Relaxed structures from a DFT study of one HCl molecule in organosilicate glass (SiCOH) with CH2 as a quarter of its bridges (modelled as Si32C16O48H32)

They can include metastable forms, forms that only their symmetry keeps from distorting, and reference structures, such as a clean host or a free molecule. Many lattices were held, and may come from another functional. Learned potentials proposed many of the starting structures, and made any amorphous part.

A cell of the film with one added HCl (16 C, 1 Cl, 33 H, 48 O and 32 Si atoms), relaxed in r2SCAN+rVV10:
130
Lattice="12.4767 0.0585 -0.1955 0.0595 11.8126 0.023 -0.1961 0.0232 11.8297" pbc="T T T"
Si 1.941 10.885 0.016
H 2.345 3.813 0.132
C 2.367 2.749 0.392
H 7.732 8.472 0.417
C 10.285 0.216 0.465
H 1.317 2.459 0.55
Si 6.739 6.223 0.623
O 0.485 11.228 0.58
H 10.118 1.265 0.737
H 9.401 11.514 0.705
H 7.44 3.866 0.878
H 8.941 7.27 0.866
H 2.502 5.805 0.979
O 5.218 6.715 1.07
C 7.914 7.608 1.073
O 5.327 11.745 1.199
O 2.935 10.68 1.275
Si 11.741 11.3 1.448
C 7.189 4.678 1.572
O 4.767 3.194 1.905
O 11.406 9.74 1.866
Si 3.242 2.639 2.024
H 11.963 5.037 1.98
C 2.549 6.19 2.005
H 1.994 7.139 2.003
Si 4.026 11.498 2.139
H 8.081 4.862 2.186
Si 4.315 6.577 2.432
O 3.319 1.101 2.573
Si 5.864 4.103 2.705
Si 7.859 8.211 2.816
C 12.217 0.446 2.924
H 11.724 1.428 2.921
H 0.816 0.584 3.008
C 12.356 4.957 3.002
O 2.382 3.522 3.084
O 6.625 9.235 3.078
Cl 8.014 0.272 3.247
Si 1.756 5.037 3.225
O 9.227 9.029 3.182
Si 10.854 9.078 3.24
H 12.13 3.933 3.341
O 5.029 5.383 3.306
O 4.34 7.947 3.31
O 11.49 7.609 3.438
O 4.417 10.614 3.418
H 8.458 10.867 3.471
Si 5.171 9.237 3.804
O 6.546 3.254 3.9
O 7.675 7.022 3.911
H 9.385 2.386 4.074
Si 11.46 6.125 4.141
O 9.874 5.721 4.321
O 11.255 10.037 4.468
Si 12.01 11.486 4.616
O 2.18 5.62 4.686
C 9.229 2.799 5.077
H 9.852 3.695 5.131
Si 8.547 6.3 5.081
Si 7.453 3.339 5.253
O 5.282 9.22 5.421
O 10.985 0.639 5.46
H 1.528 10.163 5.461
H 1.778 0.089 5.562
C 12.217 6.107 5.842
C 1.089 11.121 5.768
C 7.47 5.059 5.903
H 6.454 5.475 5.906
Si 9.882 1.518 6.231
Si 1.526 5.537 6.178
H 12.139 7.134 6.226
O 9.07 7.345 6.221
O 6.681 2.349 6.306
O 6.219 11.554 6.268
H 1.327 3.059 6.374
H 11.579 5.493 6.494
H 2.956 3.675 6.599
Si 6.049 9.985 6.619
O 8.63 0.587 6.711
O 7.521 9.343 6.793
Si 7.052 0.913 6.921
C 1.903 3.845 6.88
H 7.797 4.997 6.951
O 2.292 6.639 7.101
H 5.005 6.918 7.229
Si 8.463 8.211 7.457
Si 0.649 11.115 7.546
O 10.621 2.153 7.552
O 11.651 10.478 7.563
H 5.069 5.306 7.925
O 0.485 0.853 8.011
O 5.219 9.827 8.011
C 4.885 6.363 8.175
O 9.693 8.848 8.268
O 7.581 7.274 8.446
O 6.737 0.97 8.515
Si 11.896 1.907 8.529
Si 3.078 6.581 8.537
H -0.079 7.459 8.527
O 1.688 10.27 8.469
Si 1.725 3.681 8.716
Si 11.081 9.515 8.75
O 0.152 3.272 9.015
O 2.834 8.025 9.248
Si 6.226 6.934 9.326
C -0.091 8.204 9.332
O 2.635 2.479 9.36
Si 1.576 9.011 9.498
C 2.242 5.263 9.566
Si 5.744 9.826 9.554
O 7.279 10.409 9.558
Si 7.495 0.196 9.717
O 9.039 0.551 9.688
O 11.468 1.252 9.953
H 1.348 5.75 9.985
H 12.144 7.739 10.071
O 5.771 8.316 10.092
O 10.842 10.442 10.07
H 2.889 5.025 10.42
Si 10.395 0.15 10.487
H 7.615 5.316 10.507
H 5.933 4.854 10.576
O 4.905 10.794 10.551
C 6.604 5.723 10.659
Si 2.826 1.782 10.806
O 2.137 0.314 10.863
O 4.424 1.563 11.001
O 1.715 9.536 11.023
O 6.839 0.614 11.145
Si 5.283 0.275 11.44

A cell of the film with one added HCl (16 C, 1 Cl, 33 H, 48 O and 32 Si atoms), relaxed in r2SCAN+rVV10:
130
Lattice="12.0024 0.1335 0.069 0.1336 11.9619 -0.0575 0.0689 -0.0571 11.9627" pbc="T T T"
H 7.202 0.193 0.132
Cl 12.008 1.614 0.087
H 1.237 5.71 0.055
Si 3.189 9.632 0.084
C 4.726 8.621 0.343
H 4.363 7.578 0.39
O 10.42 10.006 0.434
C 8.263 11.802 0.54
O 5.26 2.763 0.627
H 8.798 0.709 0.691
O 6.338 5.024 1.457
Si 10.414 6.5 1.529
O 7.116 7.542 1.453
O 2.357 9.802 1.478
H 9.098 4.469 1.708
Si 5.938 8.661 1.739
Si 5.691 3.607 1.918
O 11.876 5.997 2.039
Si 10.45 9.586 1.99
O 6.642 10.091 2.045
O 10.227 7.996 2.129
C 9.071 5.449 2.2
Si 7.349 6.09 2.17
Si 7.903 11.121 2.213
O 11.883 10.02 2.581
O 6.797 2.758 2.721
Si 1.403 9.386 2.726
O 2.301 5.365 2.804
O 9.228 10.331 2.759
O 4.419 3.845 2.871
O 1.382 7.791 2.994
Si 0.96 6.228 3.124
O 5.161 8.174 3.098
H 9.282 5.282 3.265
O 7.419 0.283 3.381
O 6.864 6.268 3.733
H 4.209 11.796 3.693
Si 3.466 4.775 3.778
Si 7.169 1.787 3.962
O 1.929 10.145 4.042
H 9.181 3.11 4.055
Si 5.534 7.057 4.224
H 5.283 10.509 4.195
O 4.317 6.016 4.406
H 11.436 5.116 4.544
C 4.531 11.213 4.57
H 2.221 2.939 4.723
C 8.625 2.53 4.803
C 0.233 5.684 4.758
O 5.893 1.656 4.971
H 9.298 1.707 5.09
C 2.675 3.848 5.145
Si 3.048 10.296 5.186
H 11.747 6.66 5.336
O 5.84 7.778 5.644
O 3.436 8.809 5.724
Si 5.17 0.458 5.786
H 3.419 3.514 5.88
Si 1.34 4.821 5.983
H 9.655 5.625 6.027
H 7.922 5.892 6.178
Si 8.497 3.473 6.436
O 2.386 11.117 6.431
C 8.761 5.311 6.582
Si 4.683 8.325 6.644
O 4.004 1.118 6.73
O 6.389 11.737 6.75
O 1.974 5.99 6.907
H 11.054 0.264 6.978
O 0.505 3.81 6.976
H 6.111 3.611 7.135
O 9.798 2.872 7.247
H 9.498 11.835 7.25
Si 2.713 0.399 7.414
O 1.478 1.421 7.444
H 6.766 1.986 7.368
C 6.998 3.053 7.462
O 5.162 9.567 7.545
O 4.223 7.136 7.613
C 10.313 0.169 7.784
O 7.723 9.891 8.041
Si 6.303 10.641 7.957
Si 0.864 2.74 8.135
Si 2.736 6.737 8.102
H 11.356 6.189 8.248
Si 8.96 5.844 8.385
O 8.398 7.374 8.442
H 1.195 10.56 8.409
Si 10.069 1.874 8.493
O 1.894 8.05 8.508
O 10.19 9.343 8.516
O 3.208 11.838 8.84
Si 8.673 8.889 8.902
Si 10.842 10.795 8.942
H 10.923 4.66 8.956
C 10.716 5.736 9.024
O 11.548 2.413 9.06
O 1.943 3.338 9.164
Si 7.398 3.391 9.233
O 8.006 4.909 9.342
C 0.601 10.376 9.31
O 2.939 5.781 9.37
C 5.918 11.384 9.604
H 6.422 0.313 9.756
C 8.733 2.181 9.776
Si 1.187 8.708 9.827
H 0.898 11.132 10.047
H 8.295 1.216 10.051
O 6.043 3.287 10.146
Si 4.215 11.905 10.117
Si 2.347 4.53 10.202
O 10.011 11.331 10.256
O 12.037 7.833 10.42
H 6.297 10.681 10.355
O 4.144 1.484 10.637
Si 11.5 6.305 10.619
H 9.207 2.551 10.698
C 8.386 9.071 10.724
H 11.867 1.907 10.811
H 7.314 9.041 10.936
O 2.309 8.777 11.006
Si 4.788 2.888 11.079
O 3.606 3.991 11.079
C 0.896 5.077 11.174
H 8.796 8.171 11.205
H 5.344 8.601 11.353
O 3.64 11.008 11.353
Si 9.278 10.529 11.461
H 0.44 4.193 11.643
O 10.429 6.384 11.87

A cell of the film with one added HCl (16 C, 1 Cl, 33 H, 48 O and 32 Si atoms), relaxed in r2SCAN+rVV10:
130
Lattice="12.0024 0.1335 0.069 0.1336 11.9619 -0.0575 0.0689 -0.0571 11.9627" pbc="T T T"
H 7.188 0.167 0.149
H 1.149 5.499 0.096
Si 3.203 9.641 0.078
C 4.732 8.623 0.35
H 4.36 7.584 0.396
O 10.402 9.97 0.435
O 5.257 2.763 0.621
C 8.254 11.782 0.552
H 8.781 0.695 0.699
O 6.341 5.02 1.457
Si 10.416 6.488 1.532
O 7.122 7.541 1.464
O 2.366 9.836 1.468
H 9.094 4.464 1.716
Si 5.938 8.655 1.751
Si 5.695 3.6 1.914
Si 10.457 9.576 1.995
H 11.925 4.056 2.092
O 11.877 5.933 2.052
O 6.639 10.083 2.069
C 9.07 5.446 2.205
Si 7.348 6.085 2.176
O 10.286 7.978 2.152
Si 7.904 11.107 2.228
Cl 11.829 2.78 2.332
O 11.888 10.046 2.566
O 6.802 2.748 2.711
Si 1.406 9.402 2.704
O 2.303 5.369 2.8
O 9.227 10.303 2.765
O 4.422 3.841 2.864
O 1.365 7.797 2.919
Si 0.972 6.241 3.128
O 5.157 8.161 3.104
H 9.283 5.275 3.27
O 7.432 0.275 3.39
O 6.862 6.257 3.737
H 4.194 11.787 3.684
Si 3.467 4.764 3.775
Si 7.174 1.784 3.959
O 1.932 10.115 4.043
H 9.204 3.084 4.064
Si 5.532 7.045 4.231
H 5.279 10.506 4.182
O 4.314 6.006 4.409
H 11.428 5.195 4.583
C 4.526 11.206 4.56
H 2.183 2.951 4.701
C 8.625 2.521 4.808
C 0.254 5.738 4.774
O 5.887 1.655 4.953
H 9.285 1.692 5.105
C 2.665 3.841 5.131
Si 3.05 10.285 5.187
H 11.813 6.732 5.362
O 5.842 7.764 5.65
O 3.444 8.802 5.733
Si 5.167 0.457 5.77
H 3.401 3.484 5.863
Si 1.351 4.83 5.983
H 9.646 5.623 6.013
H 7.911 5.883 6.166
Si 8.498 3.466 6.438
O 2.385 11.109 6.426
C 8.754 5.307 6.571
O 4.002 1.115 6.715
Si 4.692 8.321 6.653
O 6.392 11.737 6.728
O 2.003 5.979 6.922
H 11.064 0.276 7.006
O 0.501 3.819 6.955
H 6.109 3.601 7.144
O 9.795 2.873 7.253
H 9.507 11.863 7.285
Si 2.708 0.402 7.399
O 1.473 1.422 7.419
H 6.772 1.979 7.376
C 7 3.047 7.467
O 5.178 9.567 7.543
O 4.234 7.141 7.638
C 10.327 0.187 7.816
Si 6.315 10.65 7.942
O 7.738 9.908 8.027
Si 0.869 2.747 8.116
Si 2.743 6.746 8.117
H 11.339 6.235 8.24
Si 8.953 5.852 8.369
O 8.399 7.386 8.418
H 1.199 10.563 8.44
Si 10.101 1.903 8.518
O 1.896 8.065 8.501
O 10.199 9.351 8.532
O 3.209 11.844 8.827
H 10.932 4.681 8.907
Si 8.677 8.896 8.891
C 10.709 5.752 9.005
Si 10.848 10.806 8.964
O 11.569 2.455 9.052
O 2.001 3.355 9.089
Si 7.406 3.397 9.235
O 7.998 4.924 9.331
C 0.603 10.372 9.338
O 2.922 5.818 9.41
C 5.929 11.402 9.584
H 6.425 0.337 9.729
C 8.753 2.209 9.794
Si 1.198 8.7 9.836
H 8.325 1.242 10.079
O 6.047 3.294 10.146
H 0.904 11.126 10.075
Si 4.223 11.912 10.097
Si 2.349 4.516 10.176
H 6.314 10.708 10.339
O 10.015 11.329 10.284
O 12.074 7.797 10.437
O 4.145 1.487 10.629
Si 11.501 6.281 10.608
H 9.223 2.597 10.71
C 8.37 9.066 10.712
H 7.295 9.045 10.911
O 2.324 8.775 11.009
Si 4.79 2.891 11.072
O 3.601 3.988 11.071
C 0.852 4.978 11.133
H 8.767 8.16 11.191
O 3.654 11.011 11.335
H 0.355 4.047 11.449
H 5.355 8.596 11.362
Si 9.265 10.512 11.466
O 10.445 6.373 11.876

A cell of the film with one added HCl (16 C, 1 Cl, 33 H, 48 O and 32 Si atoms), relaxed in r2SCAN+rVV10:
130
Lattice="12.0024 0.1335 0.069 0.1336 11.9619 -0.0575 0.0689 -0.0571 11.9627" pbc="T T T"
H 1.144 5.524 0.084
Si 3.199 9.63 0.077
H 7.166 0.165 0.162
C 4.736 8.622 0.344
H 4.368 7.581 0.389
O 10.419 10.022 0.447
O 5.257 2.777 0.614
C 8.238 11.797 0.564
H 8.75 0.721 0.707
O 6.359 5.015 1.469
Si 10.425 6.496 1.512
O 7.121 7.537 1.459
O 2.352 9.785 1.462
H 9.109 4.46 1.744
Si 5.941 8.653 1.749
Si 5.702 3.599 1.915
O 11.897 6.004 2.006
Si 10.455 9.581 2
O 10.231 7.99 2.107
O 6.642 10.082 2.067
C 9.089 5.453 2.209
Si 7.364 6.088 2.181
Si 7.901 11.11 2.241
O 11.893 10.007 2.578
O 6.8 2.726 2.704
Si 1.413 9.37 2.724
O 2.319 5.354 2.788
O 9.231 10.321 2.768
O 4.436 3.834 2.873
O 1.394 7.778 2.999
Si 0.972 6.212 3.111
O 5.16 8.163 3.103
H 9.311 5.316 3.277
O 7.424 0.269 3.413
O 6.874 6.266 3.741
H 4.221 11.784 3.691
Si 3.477 4.766 3.774
Si 7.168 1.782 3.968
O 1.955 10.147 4.02
H 9.167 3.126 4.051
Si 5.54 7.05 4.23
H 5.295 10.506 4.214
O 4.325 6.008 4.405
H 11.496 5.006 4.479
C 4.537 11.211 4.576
H 2.252 2.923 4.741
C 0.238 5.623 4.719
C 8.62 2.54 4.801
O 5.889 1.662 4.974
H 9.302 1.725 5.087
C 2.697 3.843 5.147
Si 3.051 10.293 5.185
H 11.69 6.571 5.276
Cl 11.075 9.114 5.649
O 5.842 7.769 5.651
O 3.444 8.808 5.724
Si 5.163 0.465 5.789
H 3.447 3.529 5.885
Si 1.346 4.81 5.968
H 9.633 5.648 6
H 7.9 5.901 6.164
Si 8.491 3.486 6.433
O 2.388 11.107 6.432
C 8.747 5.327 6.564
Si 4.684 8.321 6.648
O 3.993 1.121 6.729
O 6.38 11.746 6.759
O 1.957 5.994 6.892
H 10.652 9.079 6.89
H 11.047 0.281 7.007
O 0.511 3.798 6.954
H 6.101 3.617 7.135
O 9.786 2.89 7.249
H 9.492 11.872 7.292
Si 2.705 0.395 7.412
O 1.458 1.4 7.442
H 6.767 1.997 7.372
C 6.993 3.066 7.459
O 4.209 7.135 7.615
O 5.176 9.556 7.553
C 10.312 0.203 7.819
Si 6.298 10.65 7.962
Si 0.865 2.736 8.125
Si 2.714 6.745 8.088
O 7.73 9.919 8.056
H 11.339 6.262 8.22
Si 8.956 5.862 8.361
O 8.406 7.401 8.427
H 1.174 10.558 8.414
Si 10.087 1.921 8.516
O 1.873 8.064 8.485
O 10.185 9.372 8.539
O 3.209 11.835 8.84
H 10.946 4.701 8.876
Si 8.654 8.905 8.922
C 10.715 5.768 8.985
Si 10.844 10.843 8.981
O 11.555 2.462 9.057
O 1.994 3.337 9.104
Si 7.395 3.414 9.228
O 7.998 4.938 9.323
C 0.597 10.379 9.328
O 2.9 5.809 9.374
C 5.915 11.385 9.612
H 6.427 0.307 9.772
C 8.738 2.224 9.79
Si 1.193 8.703 9.825
H 8.307 1.258 10.073
O 6.037 3.309 10.137
H 0.925 11.134 10.052
Si 4.213 11.912 10.117
Si 2.34 4.519 10.169
O 9.999 11.347 10.29
O 12.061 7.813 10.434
H 6.284 10.673 10.36
O 4.142 1.492 10.633
Si 11.495 6.288 10.598
H 9.205 2.613 10.707
C 8.385 9.073 10.743
O 2.334 8.779 10.982
H 7.314 9.036 10.959
Si 4.784 2.902 11.068
O 3.597 4 11.063
C 0.848 4.992 11.126
H 8.803 8.172 11.215
H 5.359 8.598 11.357
O 3.637 11.019 11.358
H 0.35 4.07 11.463
Si 9.265 10.534 11.488
O 10.425 6.371 11.852

A cell of the film with one added HCl (16 C, 1 Cl, 33 H, 48 O and 32 Si atoms), relaxed in r2SCAN+rVV10:
130
Lattice="12.0024 0.1335 0.069 0.1336 11.9619 -0.0575 0.0689 -0.0571 11.9627" pbc="T T T"
H 1.145 5.526 0.071
Si 3.202 9.638 0.055
H 7.22 0.192 0.152
C 4.741 8.636 0.335
H 4.377 7.593 0.376
O 10.442 10.009 0.44
O 5.234 2.773 0.608
C 8.283 11.803 0.559
H 8.808 0.717 0.717
O 6.354 5.012 1.445
O 7.121 7.541 1.445
O 2.345 9.803 1.44
Si 10.428 6.487 1.504
H 9.103 4.469 1.714
Si 5.949 8.664 1.737
Si 5.699 3.597 1.9
O 11.884 5.955 2.004
Si 10.464 9.576 1.99
O 10.283 7.985 2.122
O 6.662 10.088 2.052
C 9.079 5.457 2.191
Si 7.354 6.086 2.16
Si 7.921 11.118 2.229
O 11.896 10.045 2.602
O 6.8 2.719 2.678
Si 1.424 9.359 2.699
O 2.315 5.349 2.779
O 9.247 10.313 2.767
O 4.445 3.844 2.874
O 1.368 7.767 2.925
Si 0.965 6.199 3.088
O 5.167 8.177 3.093
H 9.298 5.304 3.257
O 7.445 0.272 3.403
H 11.935 11.82 3.417
O 6.863 6.261 3.72
H 4.186 11.808 3.68
Si 3.477 4.769 3.767
Cl 11.851 1.075 3.921
Si 7.172 1.788 3.952
H 9.16 3.142 4.047
O 1.951 10.096 4.023
Si 5.537 7.054 4.216
H 5.28 10.526 4.158
O 4.313 6.023 4.393
H 11.441 5.114 4.529
C 4.526 11.219 4.546
H 2.232 2.933 4.713
C 0.243 5.682 4.729
C 8.606 2.56 4.794
O 5.886 1.66 4.948
H 9.293 1.748 5.076
C 2.684 3.845 5.13
Si 3.06 10.288 5.175
H 11.764 6.666 5.301
O 5.853 7.764 5.639
O 3.46 8.809 5.72
Si 5.16 0.465 5.764
H 3.425 3.518 5.872
Si 1.345 4.818 5.96
H 9.623 5.648 6.004
H 7.889 5.907 6.166
Si 8.478 3.491 6.429
O 2.384 11.107 6.409
C 8.734 5.332 6.567
Si 4.701 8.317 6.644
O 3.988 1.123 6.7
O 6.373 11.74 6.732
O 0.499 3.805 6.932
O 1.974 5.987 6.89
H 11.049 0.294 6.982
H 6.091 3.625 7.138
O 9.775 2.892 7.239
H 9.498 11.867 7.268
Si 2.701 0.4 7.387
O 1.459 1.408 7.424
H 6.753 2.001 7.364
C 6.981 3.069 7.457
O 4.225 7.128 7.606
O 5.188 9.55 7.551
C 10.317 0.199 7.796
Si 6.309 10.653 7.946
O 7.741 9.928 8.037
Si 0.857 2.742 8.105
Si 2.729 6.745 8.083
H 11.327 6.26 8.214
Si 8.944 5.869 8.364
O 8.392 7.404 8.433
H 1.2 10.564 8.404
Si 10.085 1.914 8.497
O 1.891 8.07 8.466
O 10.201 9.368 8.526
O 3.214 11.836 8.811
H 10.933 4.7 8.876
Si 8.681 8.916 8.898
Si 10.854 10.824 8.947
O 11.551 2.465 9.038
C 10.705 5.769 8.982
O 1.986 3.354 9.078
Si 7.394 3.41 9.225
O 7.993 4.935 9.325
C 0.611 10.382 9.309
O 2.905 5.819 9.377
C 5.921 11.403 9.59
H 6.421 0.335 9.737
C 8.736 2.215 9.776
Si 1.201 8.706 9.804
H 0.923 11.136 10.04
H 8.305 1.247 10.055
O 6.038 3.305 10.139
Si 4.215 11.917 10.091
Si 2.335 4.523 10.156
H 6.303 10.705 10.344
O 10.042 11.352 10.28
O 12.076 7.811 10.415
O 4.131 1.496 10.612
Si 11.497 6.294 10.586
H 9.207 2.596 10.694
C 8.398 9.091 10.723
H 7.326 9.071 10.94
O 3.59 4 11.049
O 2.34 8.777 10.969
Si 4.776 2.901 11.057
C 0.845 4.994 11.115
H 8.802 8.185 11.196
H 5.366 8.616 11.35
O 3.639 11.022 11.332
H 0.348 4.072 11.454
Si 9.297 10.54 11.467
O 10.433 6.39 11.846

A cell of the film with one added HCl (16 C, 1 Cl, 33 H, 48 O and 32 Si atoms), relaxed in r2SCAN+rVV10:
130
Lattice="12.0024 0.1335 0.069 0.1336 11.9619 -0.0575 0.0689 -0.0571 11.9627" pbc="T T T"
H 7.177 0.15 0.09
H 1.136 5.463 0.057
Si 3.184 9.585 0.079
C 4.723 8.575 0.323
H 4.361 7.532 0.377
O 10.443 10.02 0.397
C 8.242 11.779 0.505
O 5.277 2.773 0.615
H 8.756 0.7 0.656
O 7.13 7.522 1.431
O 6.329 5.023 1.524
Si 10.435 6.462 1.476
O 2.368 9.767 1.483
H 9.099 4.441 1.703
Si 5.94 8.63 1.712
Si 5.694 3.583 1.929
Si 10.456 9.562 1.944
O 11.903 5.979 1.994
O 10.232 7.969 2.03
O 6.63 10.066 2.013
C 9.094 5.427 2.183
Si 7.379 6.086 2.174
Si 7.894 11.093 2.176
O 11.883 9.983 2.557
O 6.804 2.727 2.716
Si 1.401 9.351 2.723
O 9.222 10.299 2.697
O 2.325 5.348 2.8
O 4.409 3.783 2.871
O 1.382 7.76 3
Si 0.967 6.194 3.107
O 5.17 8.147 3.079
H 9.321 5.266 3.247
O 7.417 0.244 3.355
H 4.191 11.767 3.679
Si 3.484 4.746 3.774
O 6.951 6.331 3.751
Si 7.173 1.742 3.949
O 1.914 10.115 4.042
H 9.194 3.055 4.051
Si 5.563 7.049 4.213
H 5.27 10.477 4.16
O 4.384 5.968 4.376
H 11.471 5.012 4.488
C 4.521 11.177 4.548
C 0.226 5.619 4.719
C 8.63 2.474 4.792
H 2.265 2.918 4.755
H 8.564 7.77 4.884
O 5.897 1.608 4.956
H 9.296 1.648 5.083
C 2.701 3.845 5.158
Si 3.046 10.257 5.176
H 11.685 6.572 5.277
Cl 9.52 8.474 5.375
O 5.854 7.769 5.636
O 3.445 8.766 5.699
Si 5.168 0.413 5.769
H 3.445 3.538 5.904
Si 1.334 4.799 5.968
H 9.573 5.599 5.988
H 7.833 5.798 6.189
Si 8.492 3.409 6.429
O 2.401 11.06 6.438
C 8.708 5.252 6.567
Si 4.68 8.289 6.636
O 4.007 1.075 6.715
O 6.381 11.676 6.728
O 0.506 3.774 6.944
O 1.932 5.988 6.894
H 11.077 0.226 6.965
H 6.104 3.51 7.126
O 9.801 2.831 7.232
H 9.517 11.812 7.233
Si 2.711 0.365 7.398
O 1.469 1.376 7.388
H 6.788 1.898 7.374
C 7.001 2.97 7.453
O 4.217 7.077 7.577
O 5.146 9.521 7.556
C 10.335 0.136 7.769
O 7.709 9.851 8.049
Si 6.293 10.599 7.951
Si 0.87 2.695 8.099
Si 2.725 6.712 8.083
H 11.308 6.213 8.19
Si 8.934 5.8 8.362
H 1.204 10.531 8.445
Si 10.105 1.847 8.488
O 8.374 7.329 8.451
O 1.923 8.046 8.5
O 10.186 9.305 8.522
H 10.936 4.639 8.832
O 3.194 11.835 8.839
Si 8.668 8.846 8.897
Si 10.842 10.762 8.931
O 11.57 2.398 9.032
C 10.701 5.703 8.957
O 2.008 3.289 9.074
Si 7.406 3.33 9.219
O 7.992 4.858 9.324
C 0.592 10.329 9.33
O 2.915 5.76 9.357
C 5.906 11.361 9.589
H 6.402 0.297 9.726
C 8.754 2.143 9.765
Si 1.187 8.657 9.826
H 8.325 1.173 10.036
O 6.045 3.219 10.123
Si 2.351 4.468 10.145
H 0.874 11.078 10.079
Si 4.204 11.872 10.114
O 10.002 11.316 10.232
H 6.298 10.669 10.345
O 12.062 7.741 10.393
Si 11.495 6.22 10.561
O 4.138 1.436 10.682
H 9.225 2.518 10.685
C 8.391 9.038 10.721
H 7.32 9.008 10.939
O 3.609 3.954 11.041
O 2.289 8.724 11.023
Si 4.792 2.852 11.069
C 0.852 4.929 11.095
H 8.808 8.145 11.206
H 5.333 8.554 11.329
O 3.625 10.958 11.336
H 0.357 4.002 11.424
Si 9.276 10.51 11.436
O 10.434 6.298 11.822

A cell of the film with one added HCl (16 C, 1 Cl, 33 H, 48 O and 32 Si atoms), relaxed in r2SCAN+rVV10:
130
Lattice="12.0024 0.1335 0.069 0.1336 11.9619 -0.0575 0.0689 -0.0571 11.9627" pbc="T T T"
H 1.096 5.519 0.13
Si 3.162 9.664 0.093
H 7.144 0.209 0.186
H 4.32 7.612 0.43
C 4.692 8.652 0.382
O 10.357 10.008 0.464
O 5.209 2.802 0.641
C 8.209 11.819 0.588
H 8.738 0.731 0.737
O 6.304 5.051 1.488
O 7.078 7.574 1.506
O 2.309 9.855 1.474
Si 10.368 6.517 1.564
H 9.053 4.489 1.8
Si 5.893 8.688 1.788
Si 5.652 3.632 1.936
Si 10.413 9.609 2.023
H 11.88 4.078 2.116
O 11.831 5.964 2.079
O 6.593 10.117 2.104
Si 7.302 6.117 2.216
O 10.243 8.01 2.175
C 9.026 5.485 2.259
Si 7.86 11.14 2.263
Cl 11.778 2.802 2.353
O 11.843 10.076 2.596
O 6.755 2.77 2.728
Si 1.363 9.431 2.724
O 2.256 5.397 2.82
O 9.182 10.332 2.796
O 4.381 3.875 2.89
O 1.323 7.827 2.948
O 5.109 8.196 3.141
Si 0.928 6.272 3.153
H 9.241 5.346 3.328
O 7.392 0.306 3.429
H 4.17 11.815 3.707
Si 3.418 4.793 3.797
O 6.805 6.284 3.775
Si 7.131 1.819 3.985
H 9.14 3.149 4.078
O 1.902 10.152 4.053
H 5.246 10.536 4.223
Si 5.477 7.075 4.266
O 4.256 6.038 4.438
H 11.382 5.23 4.609
C 4.491 11.241 4.589
H 2.13 2.977 4.713
C 8.58 2.571 4.825
C 0.211 5.769 4.798
O 5.843 1.696 4.98
H 9.257 1.752 5.11
C 2.614 3.863 5.148
Si 3.008 10.325 5.208
H 11.774 6.764 5.388
O 5.785 7.79 5.688
Si 5.126 0.497 5.798
O 3.394 8.842 5.762
H 3.349 3.501 5.878
Si 1.307 4.857 6.004
H 9.611 5.66 6.046
H 7.877 5.925 6.19
O 2.336 11.152 6.441
Si 8.454 3.506 6.462
C 8.716 5.347 6.6
O 3.958 1.153 6.741
Si 4.639 8.363 6.687
O 6.354 11.783 6.757
O 1.973 6 6.939
H 11.03 0.309 7.041
O 0.453 3.851 6.978
H 6.065 3.645 7.164
O 9.747 2.902 7.274
H 9.472 11.893 7.309
Si 2.663 0.438 7.422
O 1.427 1.457 7.449
H 6.725 2.022 7.395
C 6.954 3.089 7.487
O 5.135 9.615 7.563
O 4.172 7.2 7.685
C 10.288 0.22 7.846
Si 6.274 10.693 7.969
Si 0.82 2.782 8.143
Si 2.681 6.781 8.143
O 7.695 9.946 8.057
H 11.291 6.294 8.275
Si 8.908 5.89 8.398
O 8.351 7.423 8.45
Si 10.053 1.937 8.543
O 1.802 8.083 8.515
H 1.166 10.614 8.506
O 10.155 9.386 8.568
O 3.166 11.873 8.848
H 10.897 4.729 8.925
Si 8.63 8.934 8.923
C 10.665 5.797 9.035
Si 10.803 10.842 9
O 11.519 2.494 9.078
O 1.951 3.394 9.114
Si 7.357 3.433 9.257
O 7.952 4.959 9.356
O 2.861 5.859 9.44
C 0.554 10.406 9.39
C 5.885 11.444 9.611
H 6.379 0.381 9.757
C 8.703 2.243 9.816
Si 1.143 8.726 9.867
H 8.274 1.276 10.1
H 0.842 11.146 10.146
Si 4.176 11.946 10.121
O 5.996 3.326 10.164
Si 2.297 4.553 10.204
O 9.965 11.368 10.315
H 6.271 10.75 10.367
O 12.024 7.833 10.497
Si 11.45 6.312 10.645
O 4.09 1.521 10.656
H 9.171 2.63 10.733
C 8.322 9.105 10.744
H 7.247 9.085 10.943
O 2.302 8.794 11.011
Si 4.74 2.925 11.092
O 3.553 4.025 11.092
C 0.799 5.005 11.164
H 8.718 8.198 11.224
H 5.32 8.62 11.398
O 3.611 11.038 11.355
H 0.302 4.072 11.472
Si 9.217 10.551 11.498
O 10.387 6.392 11.909
